Relaxed structures: P4/mbm Hf3Si2(100) on Pm-3m FeNi3(100)

1 cell of Hf3Si2(100) on 2 of FeNi3(100), with [001] along [010]; the film is strained by +0.3% and −3.8% in the plane and +1.4% along its normal. The learned potential PET-MAD placed the film on the substrate, for up to three pairs of terminations. DFT then relaxed up to 6 Å on each side of the interface, with the rest of the substrate held and the rest of the film rigid, and the same atoms of each slab alone.

The interface (8 Fe, 12 Hf, 24 Ni and 8 Si atoms), relaxed in r2SCAN+rVV10:
52
Lattice="3.5046 0 0 0 7.0092 0 0 0 40.32" pbc="T T F"
Ni 1.752 0 6.689
Ni 0 1.752 6.689
Ni 1.752 3.505 6.689
Ni 0 5.257 6.689
Fe 0 0 8.441
Ni 1.752 1.752 8.441
Fe 0 3.505 8.441
Ni 1.752 5.257 8.441
Ni 1.752 0 10.194
Ni 0 1.752 10.194
Ni 1.752 3.505 10.194
Ni 0 5.257 10.194
Fe 0 0 11.946
Ni 1.752 1.752 11.946
Fe 0 3.505 11.946
Ni 1.752 5.257 11.946
Ni 1.752 0 13.698
Ni 0 1.752 13.698
Ni 1.752 3.505 13.698
Ni 0 5.257 13.698
Ni 1.753 1.741 15.435
Fe 0 3.498 15.445
Fe 0 6.977 15.448
Ni 1.753 5.227 15.455
Ni 0.001 1.752 17.151
Ni 1.753 3.486 17.219
Ni 0.001 5.179 17.234
Ni 1.753 6.949 17.161
Fe 0.001 0.029 18.809
Ni 1.753 1.699 18.832
Ni 1.753 5.153 19.021
Fe 0.001 3.267 19.128
Si 0.001 5.296 20.523
Hf 1.754 0.326 20.969
Hf 1.754 3.708 21.832
Si 0.002 1.658 22.427
Hf 0.002 6.021 23.212
Si 0.002 3.394 24.038
Hf 1.754 1.304 24.462
Hf 1.754 4.788 25.497
Si 0.002 6.87 25.868
Hf 0.002 2.509 26.738
Si 0.002 5.158 27.612
Hf 1.754 0.23 27.962
Hf 1.754 3.737 29.046
Si 0.003 1.655 29.391
Hf 3.503 6.016 30.267
Si 0.001 3.389 31.139
Hf 1.754 1.306 31.484
Hf 1.753 4.786 32.582
Si 0 6.851 32.948
Hf 3.502 2.472 33.69

The strained slab of P4/mbm Hf3Si2(100) alone (12 Hf and 8 Si atoms), relaxed in r2SCAN+rVV10:
20
Lattice="3.5046 0 0 0 7.0092 0 0 0 26.88" pbc="T T F"
Si 0.004 5.127 6.825
Hf 1.756 7.002 7.311
Hf 1.756 3.673 8.227
Si 0.004 1.537 8.607
Hf 0.004 5.914 9.54
Si 0.004 3.276 10.344
Hf 1.756 1.197 10.723
Hf 1.756 4.682 11.812
Si 0.004 6.772 12.163
Hf 0.004 2.411 13.033
Si 0.004 5.06 13.907
Hf 1.756 0.132 14.257
Hf 1.756 3.639 15.341
Si 0.005 1.558 15.686
Hf 0 5.918 16.562
Si 0.003 3.291 17.434
Hf 1.756 1.208 17.779
Hf 1.755 4.689 18.877
Si 0.002 6.753 19.243
Hf 3.504 2.374 19.985

The interface (8 Fe, 12 Hf, 24 Ni and 8 Si atoms), relaxed in r2SCAN+rVV10:
52
Lattice="3.5046 0 0 0 7.0092 0 0 0 40.32" pbc="T T F"
Fe 0 0 6.741
Ni 1.752 1.752 6.741
Fe 0 3.505 6.741
Ni 1.752 5.257 6.741
Ni 1.752 0 8.493
Ni 0 1.752 8.493
Ni 1.752 3.505 8.493
Ni 0 5.257 8.493
Fe 0 0 10.246
Ni 1.752 1.752 10.246
Fe 0 3.505 10.246
Ni 1.752 5.257 10.246
Ni 1.752 0 11.998
Ni 0 1.752 11.998
Ni 1.752 3.505 11.998
Ni 0 5.257 11.998
Fe 0 0 13.75
Ni 1.752 1.752 13.75
Fe 0 3.505 13.75
Ni 1.752 5.257 13.75
Ni 0 1.745 15.494
Ni 1.752 3.499 15.494
Ni 0 5.251 15.493
Ni 1.752 7.005 15.503
Ni 1.752 1.745 17.219
Ni 1.752 5.257 17.235
Fe 0 3.515 17.266
Fe 0 6.969 17.275
Ni 0 1.769 18.908
Ni 1.752 3.529 18.95
Ni 1.752 6.947 19.011
Ni 0 5.167 19.091
Si 0 7 20.459
Hf 1.752 1.993 20.926
Hf 1.752 5.305 21.633
Si 0 3.311 22.38
Hf 0 0.665 23.132
Si 0 5.054 23.948
Hf 1.752 2.96 24.399
Hf 1.752 6.433 25.423
Si 0 1.514 25.796
Hf 0.001 4.162 26.666
Si 0.001 6.811 27.54
Hf 1.752 1.883 27.889
Hf 1.752 5.39 28.974
Si 0.001 3.308 29.319
Hf 3.501 0.66 30.195
Si 3.504 5.042 31.067
Hf 1.752 2.959 31.412
Hf 1.752 6.439 32.51
Si 3.503 1.494 32.876
Hf 3.5 4.125 33.618

The interface (8 Fe, 12 Hf, 24 Ni and 8 Si atoms), relaxed in r2SCAN+rVV10:
52
Lattice="3.5046 0 0 0 7.0092 0 0 0 40.32" pbc="T T F"
Ni 1.752 0 6.796
Ni 0 1.752 6.796
Ni 1.752 3.505 6.796
Ni 0 5.257 6.796
Fe 0 0 8.548
Ni 1.752 1.752 8.548
Fe 0 3.505 8.548
Ni 1.752 5.257 8.548
Ni 1.752 0 10.301
Ni 0 1.752 10.301
Ni 1.752 3.505 10.301
Ni 0 5.257 10.301
Fe 0 0 12.053
Ni 1.752 1.752 12.053
Fe 0 3.505 12.053
Ni 1.752 5.257 12.053
Ni 1.752 0 13.805
Ni 0 1.752 13.805
Ni 1.752 3.505 13.805
Ni 0 5.257 13.805
Ni 1.752 5.257 15.545
Fe 0 0.008 15.555
Ni 1.752 1.746 15.551
Fe 0 3.49 15.556
Ni 0 1.748 17.307
Ni 1.752 3.495 17.293
Ni 0 5.249 17.263
Ni 1.752 7.007 17.305
Ni 1.752 1.743 19.026
Fe 0 3.609 19.036
Ni 1.752 5.265 19.052
Fe 0 6.866 19.059
Si 1.752 3.731 20.841
Hf 0 1.652 20.912
Hf 1.752 6.342 21.628
Si 1.752 1.946 22.84
Hf 0 4.017 23.043
Hf 0 0.474 24.156
Si 1.752 5.429 24.48
Hf 1.752 2.801 25.394
Si 1.752 0.149 26.249
Hf 0 5.078 26.601
Hf 0 1.575 27.696
Si 1.752 3.654 28.049
Hf 1.75 6.292 28.897
Si 1.752 1.927 29.776
Hf 0 3.989 30.146
Hf 0 0.481 31.182
Si 1.752 5.425 31.555
Hf 1.747 2.792 32.493
Si 1.75 0.125 33.277
Hf 3.503 5.095 33.562

The strained slab of P4/mbm Hf3Si2(100) alone (12 Hf and 8 Si atoms), relaxed in r2SCAN+rVV10:
20
Lattice="3.5046 0 0 0 7.0092 0 0 0 25.92" pbc="T T F"
Hf 3.504 1.537 6.515
Si 1.752 3.579 6.791
Hf 1.752 6.263 7.628
Si 1.752 1.884 8.529
Hf 3.504 3.967 8.876
Hf 3.504 0.462 9.951
Si 1.752 5.394 10.315
Hf 1.752 2.764 11.19
Si 1.752 0.133 12.061
Hf 3.504 5.061 12.412
Hf 0 1.558 13.508
Si 1.752 3.638 13.861
Hf 1.749 6.276 14.709
Si 1.752 1.91 15.588
Hf 3.504 3.973 15.958
Hf 3.504 0.464 16.993
Si 1.751 5.408 17.366
Hf 1.747 2.776 18.304
Si 1.749 0.108 19.088
Hf 3.503 5.078 19.374
